Relaxed point defects in In4As3P (Pmm2)

Each is one defect in a periodic cell, named by the atoms that it adds and removes. Nearby atoms may have rearranged, and its site needn't be the most stable one. Unless it was free, the lattice is the bulk crystal's, which may come from another functional.

One interstitial Co atom (As18CoIn24P6, charge +3, atomic moments summing to 3.3 μB), loosely relaxed in r2SCAN+rVV10:
49
Lattice="0 8.5309 -6.0316 0 8.5309 6.0316 12.7926 0 0" pbc="T T T"
As 10.651 8.449 -4.585
As 6.373 8.456 -4.569
As 2.115 8.47 -4.487
In 6.292 10.569 -3.054
In 10.725 10.572 -3.085
In 2.105 10.677 -3.071
In 2.104 6.28 -3.01
In 6.341 6.319 -3.044
In 10.675 6.321 -3.047
As 8.51 6.386 -1.574
As 8.521 10.758 -1.582
As 8.516 14.807 -1.582
As 4.254 2.129 -1.486
As 12.775 2.136 -1.488
As 4.252 6.344 -1.48
As 12.76 6.34 -1.464
As 0 10.685 -1.517
As 4.213 10.678 -1.51
As 0.003 14.872 -1.515
As 4.235 14.87 -1.521
In 8.516 4.233 -0.123
In 8.526 8.495 -0.051
In 0.011 8.529 -0.034
In 4.19 8.516 -0.032
In 4.206 17.02 -0.026
In 4.211 4.234 0.06
In 12.791 4.226 0.077
In 4.241 12.776 0.055
In 12.782 12.777 0.058
In 8.504 12.773 0.171
As 6.377 8.577 1.434
P 2.114 4.246 1.527
As 2.106 8.542 1.538
As 10.652 8.583 1.462
P 2.118 12.777 1.489
P 6.348 12.778 1.505
P 10.669 12.783 1.498
P 6.498 4.236 1.554
P 10.517 4.247 1.561
Co 8.495 4.227 2.834
In 10.722 6.442 2.95
In 2.114 6.345 2.966
In 6.309 6.447 2.95
In 2.114 10.735 3.008
In 6.347 10.704 2.983
In 10.678 10.717 2.989
As 8.512 10.622 4.453
In 0.026 8.495 5.997
In 8.506 8.505 5.983

One interstitial Co atom (As18CoIn24P6, charge +1, atomic moments summing to 1.9 μB), loosely relaxed in r2SCAN+rVV10:
49
Lattice="0 8.5309 -6.0316 0 8.5309 6.0316 12.7926 0 0" pbc="T T T"
As 2.11 8.483 -4.496
As 6.341 8.503 -4.537
As 10.671 8.496 -4.54
In 6.332 6.329 -3.056
In 10.687 6.323 -3.055
In 2.112 10.686 -3.057
In 2.114 6.295 -3.009
In 6.295 10.615 -3.02
In 10.728 10.611 -3.032
As 8.509 6.435 -1.6
As 4.253 2.14 -1.508
As 12.768 2.137 -1.507
As 4.25 6.331 -1.476
As 12.77 6.33 -1.477
As 0.015 10.687 -1.485
As 4.206 10.688 -1.485
As 8.511 10.751 -1.514
As 4.238 14.882 -1.53
As 12.78 14.877 -1.532
As 8.507 14.957 -1.47
In 8.508 4.291 -0.157
In 8.504 0.052 0.03
In 0.005 8.508 -0.026
In 4.22 8.51 -0.023
In 8.511 8.528 -0.04
In 4.264 4.214 0.086
In 12.761 4.213 0.086
In 4.244 12.803 0.065
In 8.509 12.847 0.099
In 12.775 12.801 0.068
P 2.116 4.233 1.505
P 6.464 4.277 1.54
P 10.558 4.28 1.534
As 2.113 8.532 1.531
As 6.375 8.536 1.474
As 10.646 8.533 1.476
P 2.115 12.786 1.493
P 6.367 12.785 1.498
P 10.651 12.782 1.497
Co 8.521 3.686 2.465
In 2.114 6.325 2.966
In 6.392 6.399 3.01
In 10.624 6.396 3.013
In 2.114 10.726 2.997
In 6.358 10.696 2.962
In 10.662 10.696 2.964
As 8.509 10.656 4.461
In 0.014 8.496 5.989
In 4.206 8.5 5.992

One interstitial Co atom (As18CoIn24P6, charge -1, atomic moments summing to 1.6 μB), loosely relaxed in r2SCAN+rVV10:
49
Lattice="0 8.5309 -6.0316 0 8.5309 6.0316 12.7926 0 0" pbc="T T T"
In 8.514 8.597 -5.976
As 2.115 8.531 -4.497
As 6.351 8.509 -4.507
As 10.697 8.516 -4.521
In 6.384 6.313 -3.053
In 2.124 6.326 -3.018
In 10.718 6.334 -3.038
In 2.129 10.724 -3.033
In 6.353 10.651 -3.019
In 10.68 10.659 -3.028
As 8.541 6.396 -1.567
As 0.005 2.176 -1.526
As 4.293 2.175 -1.485
As 0.014 6.296 -1.459
As 4.271 6.322 -1.519
As 0.002 10.692 -1.491
As 4.249 10.688 -1.479
As 8.523 10.723 -1.474
As 0.029 14.893 -1.48
As 4.247 14.894 -1.489
As 8.519 14.974 -1.437
In 8.519 4.23 -0.141
In 0.028 8.495 -0.04
In 4.277 8.481 -0.041
In 8.541 8.518 -0.012
In 4.307 4.256 0.146
In 0.023 12.794 0.084
In 4.258 12.799 0.084
In 8.54 12.832 0.081
In 12.687 4.193 0.184
P 2.122 4.255 1.516
As 2.153 8.519 1.497
As 6.396 8.497 1.508
As 10.694 8.503 1.496
P 2.144 12.774 1.531
P 6.398 12.783 1.49
P 10.677 12.798 1.497
P 6.493 4.276 1.558
P 10.5 4.325 1.617
Co 8.499 3.629 2.388
In 10.708 10.687 2.936
In 2.135 6.331 2.976
In 6.398 6.344 3.031
In 2.158 10.686 3.014
In 6.379 10.685 2.953
In 10.656 6.388 3.066
As 8.551 10.629 4.423
In 0.02 8.547 5.985
In 4.227 8.53 6.005

One interstitial Co atom (As18CoIn24P6, atomic moments summing to 1.1 μB), loosely relaxed in r2SCAN+rVV10:
49
Lattice="0 8.5309 -6.0316 0 8.5309 6.0316 12.7926 0 0" pbc="T T T"
As 2.113 8.513 -4.486
As 6.343 8.51 -4.531
As 10.674 8.504 -4.533
In 6.339 6.332 -3.055
In 10.674 6.328 -3.055
In 2.114 6.309 -3.012
In 10.68 10.644 -3.038
In 2.112 10.718 -3.043
In 6.337 10.651 -3.034
As 8.506 6.412 -1.579
As 4.257 2.161 -1.501
As 12.764 2.158 -1.504
As 4.249 6.324 -1.476
As 12.768 6.325 -1.482
As 4.233 10.693 -1.499
As 8.507 10.728 -1.489
As 12.781 10.691 -1.499
As 4.232 14.892 -1.506
As 12.788 14.892 -1.508
As 8.511 14.951 -1.473
In 8.512 4.25 -0.169
In 8.508 0.046 0.024
In 4.225 8.512 -0.034
In 8.506 8.524 -0.03
In 12.79 8.511 -0.036
In 4.309 4.224 0.128
In 12.711 4.226 0.121
In 4.246 12.798 0.069
In 8.51 12.833 0.081
In 12.779 12.799 0.066
P 2.111 4.249 1.493
P 10.542 4.294 1.549
As 2.111 8.53 1.525
As 6.364 8.515 1.482
As 10.65 8.514 1.478
P 2.115 12.785 1.505
P 6.37 12.788 1.498
P 10.653 12.786 1.495
P 6.481 4.291 1.554
Co 8.519 3.604 2.337
In 6.351 10.688 2.947
In 10.67 10.686 2.944
In 2.115 6.325 2.975
In 6.38 6.37 3.018
In 10.641 6.371 3.017
In 2.114 10.719 3.009
As 8.51 10.632 4.423
In 0.014 8.517 6.001
In 4.212 8.519 6.001

One interstitial Co atom (As18CoIn24P6, charge +2, atomic moments summing to 2.6 μB), loosely relaxed in r2SCAN+rVV10:
49
Lattice="0 8.5309 -6.0316 0 8.5309 6.0316 12.7926 0 0" pbc="T T T"
As 6.367 8.457 -4.574
As 10.649 8.455 -4.581
As 2.112 8.475 -4.489
In 10.676 6.319 -3.05
In 6.301 10.59 -3.066
In 10.716 10.586 -3.071
In 2.112 10.678 -3.064
In 2.112 6.282 -3.019
In 6.342 6.322 -3.046
As 8.51 6.394 -1.577
As 8.512 10.765 -1.574
As 8.506 14.785 -1.575
As 4.251 2.135 -1.487
As 12.778 2.134 -1.487
As 4.248 6.349 -1.484
As 12.768 6.349 -1.483
As 0.004 10.673 -1.516
As 4.219 10.676 -1.515
As 0.002 14.871 -1.515
As 4.223 14.875 -1.515
In 8.511 4.242 -0.12
In 0.019 8.52 -0.028
In 4.2 8.521 -0.03
In 8.511 8.508 -0.044
In -0.001 4.239 0.062
In 4.225 4.239 0.061
In 4.245 12.775 0.053
In 12.778 12.77 0.054
In 8.512 12.773 0.177
P 2.113 4.245 1.521
P 6.487 4.248 1.55
P 10.535 4.244 1.547
As 2.112 8.54 1.541
As 6.366 8.57 1.451
As 10.651 8.567 1.457
P 2.116 12.774 1.483
P 6.349 12.779 1.51
P 10.673 12.773 1.511
Co 8.504 4.225 2.816
In 2.112 6.338 2.973
In 6.303 6.436 2.961
In 10.711 6.427 2.963
In 2.118 10.732 3.007
In 6.346 10.704 2.983
In 10.682 10.701 2.989
As 8.512 10.623 4.453
In 0.023 8.491 6.001
In 4.203 8.494 6.005
In 8.506 8.502 5.981
